Relaxed surfaces of CdHg2Se3 (Imm2)

Miller indices refer to the conventional cell with roughly a = 4.4 Å, b = 13.1 Å, c = 6.2 Å. A slab's termination, or an adsorbate's site, needn't be the most stable one. Unless it was free, the lattice is the bulk crystal's, which may come from another functional.

A (132) slab (5 Cd, 10 Hg and 15 Se atoms), relaxed in r2SCAN with the first 6 atoms held:
30
Lattice="7.5507 0 0 -0.0042 10.6853 0 0 0 23.1288" pbc="T T F"
Hg 7.546 0.007 11.564
Se 2.523 0.892 11.578
Hg 2.522 3.569 11.57
Se 5.043 4.473 11.55
Cd 5.031 7.128 11.57
Se 7.536 8.016 11.568
Se 2.534 0.867 7.011
Se 0.036 8.016 7.006
Se 5.114 4.398 7.052
Hg 2.85 3.349 7.757
Hg 5.356 6.884 7.756
Cd 0.278 10.49 7.754
Hg 3.657 0.052 9.242
Hg 1.17 7.206 9.238
Cd 6.249 3.601 9.306
Se 6.214 0.942 9.423
Se 1.2 4.508 9.424
Se 3.725 8.05 9.439
Se 6.234 0.943 13.714
Se 1.182 4.507 13.705
Se 3.717 8.058 13.692
Cd 3.733 0.033 13.837
Hg 6.178 3.635 13.888
Hg 1.158 7.199 13.886
Cd 2.805 3.358 15.363
Hg 5.34 6.918 15.396
Hg 0.347 10.49 15.386
Se 2.61 0.873 16.071
Se 5.048 4.435 16.127
Se 0.036 8.009 16.129

A (010) slab (2 Cd, 4 Hg and 6 Se atoms), relaxed in r2SCAN:
12
Lattice="4.3634 0 0 0 6.1657 0 0 0 25.2653" pbc="T T F"
Se 2.182 1.524 7.01
Hg 0 0.339 7.793
Cd 2.182 3.006 9.182
Se 0 4.494 9.473
Se 2.182 1.459 11.425
Hg 0 6.087 11.711
Hg 2.182 3.004 13.554
Se 0 4.542 13.84
Se 2.182 1.412 15.792
Cd 0 6.089 16.083
Hg 2.182 3.422 17.472
Se 0 4.607 18.255

A (130) slab (10 Cd, 20 Hg and 30 Se atoms), relaxed in r2SCAN:
60
Lattice="6.1657 0 0 0 18.5029 0 0 0 29.8075" pbc="T T F"
Hg 6.152 9.259 8.506
Hg 0.014 15.423 8.495
Cd 6.142 3.082 8.565
Se 1.701 1.334 8.678
Se 4.42 4.837 8.657
Se 1.728 7.542 8.664
Se 4.407 10.974 8.671
Se 1.73 13.677 8.652
Se 4.458 17.16 8.667
Hg 3.067 3.088 10.23
Hg 3.086 15.421 10.242
Hg 6.158 6.173 10.258
Cd 3.076 9.25 10.267
Hg 6.15 12.34 10.259
Cd 0.006 18.495 10.282
Se 4.65 1.57 11.805
Se 1.522 4.61 11.826
Se 4.615 7.732 11.823
Se 1.514 10.76 11.814
Se 4.639 13.906 11.835
Se 1.506 16.928 11.825
Hg 3.082 0.005 13.298
Cd 3.084 6.164 13.315
Hg 3.065 12.328 13.306
Hg 0.002 3.083 13.428
Hg 6.148 9.248 13.42
Cd 0.002 15.414 13.406
Se 1.549 1.509 14.916
Se 4.596 4.653 14.902
Se 1.538 7.66 14.892
Se 4.621 10.833 14.916
Se 1.513 13.84 14.906
Se 4.632 16.985 14.891
Cd 3.085 3.079 16.401
Hg 3.065 9.246 16.387
Hg 3.085 15.411 16.38
Hg 6.148 6.165 16.501
Cd 0.001 12.33 16.493
Hg 0 18.488 16.51
Se 4.589 1.565 17.983
Se 1.557 4.587 17.973
Se 4.597 7.733 17.994
Se 1.532 10.761 17.984
Se 4.605 13.883 17.981
Se 1.567 16.924 18.002
Hg 3.067 6.153 19.549
Cd 6.159 9.243 19.54
Hg 3.075 12.32 19.549
Cd 3.089 18.501 19.526
Hg 0.003 3.073 19.565
Hg 6.15 15.405 19.577
Se 1.375 1.333 21.14
Se 1.324 7.519 21.137
Se 4.811 10.951 21.144
Se 4.784 17.159 21.129
Se 4.813 4.816 21.155
Se 1.337 13.656 21.151
Cd 3.059 15.411 21.242
Hg 3.097 3.07 21.312
Hg 3.069 9.234 21.302

A (100) slab (5 Cd, 10 Hg and 15 Se atoms), relaxed in r2SCAN:
30
Lattice="6.1657 0 0 0 13.0767 0 0 0 23.1069" pbc="T T F"
Se 4.637 2.174 6.986
Se 4.565 6.538 7.047
Se 4.637 10.903 6.986
Cd 5.849 0 7.727
Hg 5.818 4.378 7.747
Hg 5.818 8.698 7.747
Hg 3.247 2.175 9.217
Hg 3.247 10.902 9.217
Cd 3.189 6.538 9.307
Se 1.651 0 9.409
Se 1.666 4.352 9.414
Se 1.666 8.724 9.414
Cd 0.092 0 11.553
Se 4.66 2.143 11.553
Hg 0.034 4.319 11.553
Se 4.672 6.538 11.553
Hg 0.034 8.757 11.553
Se 4.66 10.934 11.553
Se 1.651 0 13.698
Se 1.666 4.352 13.693
Se 1.666 8.724 13.693
Cd 3.189 6.538 13.8
Hg 3.247 2.175 13.89
Hg 3.247 10.902 13.89
Cd 5.849 0 15.38
Hg 5.818 4.378 15.36
Hg 5.818 8.698 15.36
Se 4.637 2.174 16.121
Se 4.565 6.538 16.06
Se 4.637 10.903 16.121

A (001) slab (10 Cd, 20 Hg and 30 Se atoms), relaxed in r2SCAN with the first 30 atoms held:
60
Lattice="8.7269 0 0 4.3634 13.0767 0 0 0 29.7976" pbc="T T F"
Se 4.363 2.169 11.822
Se 8.727 2.169 11.822
Se 4.363 6.538 11.791
Se 8.727 6.538 11.791
Se 4.363 10.908 11.822
Se 8.727 10.908 11.822
Cd 0 0 13.359
Cd 4.363 0 13.359
Hg 4.363 4.365 13.356
Hg 8.727 4.365 13.356
Hg 4.363 8.712 13.356
Hg 8.727 8.712 13.356
Se 2.182 0 14.873
Se 6.545 0 14.873
Se 2.182 4.369 14.905
Se 6.545 4.369 14.905
Se 6.545 8.707 14.905
Se 10.909 8.707 14.905
Hg 2.182 2.173 16.439
Hg 6.545 2.173 16.439
Cd 2.182 6.538 16.442
Cd 6.545 6.538 16.442
Hg 6.545 10.903 16.439
Hg 10.909 10.903 16.439
Se 4.363 2.169 17.988
Se 8.727 2.169 17.988
Se 4.363 6.538 17.956
Se 8.727 6.538 17.956
Se 4.363 10.908 17.988
Se 8.727 10.908 17.988
Cd 0 0 8.538
Hg 4.363 4.379 8.505
Hg 8.727 8.698 8.505
Se 2.456 0 8.644
Se 6.271 0 8.644
Se 1.918 4.373 8.666
Se 6.809 4.373 8.666
Se 6.281 8.703 8.666
Se 11.172 8.703 8.666
Hg 2.185 2.167 10.246
Hg 6.542 2.167 10.246
Hg 6.548 10.91 10.246
Hg 10.906 10.91 10.246
Cd 2.182 6.538 10.261
Cd 6.545 6.538 10.261
Cd 0 0 19.542
Cd 4.363 0 19.541
Hg 4.373 4.364 19.543
Hg 8.72 4.364 19.543
Hg 4.37 8.713 19.543
Hg 8.717 8.713 19.543
Se 6.545 0.237 21.115
Se 6.547 4.083 21.14
Se 2.183 4.654 21.141
Se 10.907 8.422 21.141
Se 6.544 8.993 21.14
Se 6.545 12.84 21.115
Hg 2.184 2.207 21.285
Cd 6.545 6.538 21.256
Hg 10.907 10.87 21.285

A (112) slab (5 Cd, 10 Hg and 15 Se atoms), relaxed in r2SCAN with the first 10 atoms held:
30
Lattice="7.5507 0 0 -2.5118 9.4225 0 0 0 25.9277" pbc="T T F"
Se -1.245 5.722 11.32
Hg 0.014 8.083 11.313
Se 2.511 3.713 12.141
Hg 3.778 6.07 12.135
Se 6.308 1.703 12.941
Cd 0.006 4.047 12.963
Hg 3.786 2.027 13.785
Se 0.015 9.089 13.793
Hg 0 0.014 14.607
Se 3.772 7.08 14.613
Se 5.03 6.237 7.019
Se 1.241 4.319 7.773
Hg -1.801 8.207 8.255
Cd 2.794 6.259 8.368
Se 5.067 2.274 8.599
Hg -1.14 4.53 8.872
Hg 2.772 3.068 9.503
Se 1.287 0.564 9.85
Cd 6.197 0.85 10.447
Se 2.55 7.81 10.462
Se -0.214 5.212 15.36
Cd 1.296 7.422 15.46
Se 3.537 3.133 16.234
Hg 0.715 3.112 16.431
Hg 4.699 5.584 16.64
Se -0.043 0.836 17.202
Cd 4.889 1.176 17.198
Se 1.693 8.216 17.973
Hg -0.646 7.589 18.481
Se 4.914 6.314 19.058

A (112) slab (5 Cd, 10 Hg and 15 Se atoms), relaxed in r2SCAN with the first 10 atoms held:
30
Lattice="7.5507 0 0 -2.5118 9.4225 0 0 0 25.9195" pbc="T T F"
Cd 6.295 0.68 11.312
Se 2.535 7.759 11.291
Se -1.245 5.722 12.142
Hg 0.014 8.083 12.135
Se 2.511 3.713 12.962
Hg 3.778 6.07 12.957
Se 6.308 1.703 13.763
Cd 0.006 4.047 13.785
Hg 3.786 2.027 14.607
Se 0.015 9.089 14.615
Se 1.139 8.291 7.069
Se 4.926 6.332 7.78
Hg 4.429 0.828 8.295
Se 1.233 4.358 8.509
Hg -1.153 8.295 8.478
Cd 2.513 6.669 8.812
Hg -1.084 5.051 9.491
Se 5.044 2.577 9.903
Hg 2.337 3.085 10.416
Se 1.279 0.461 10.535
Se 3.647 7.236 15.377
Hg 0.083 0.104 15.544
Se -0.162 5.295 16.147
Hg 4.648 5.13 16.45
Cd 1.217 7.652 16.57
Se 3.596 2.94 17.152
Hg 0.472 3.172 17.282
Se 0.134 0.873 18.113
Cd 5.06 0.92 18.203
Se 1.169 8.402 18.963
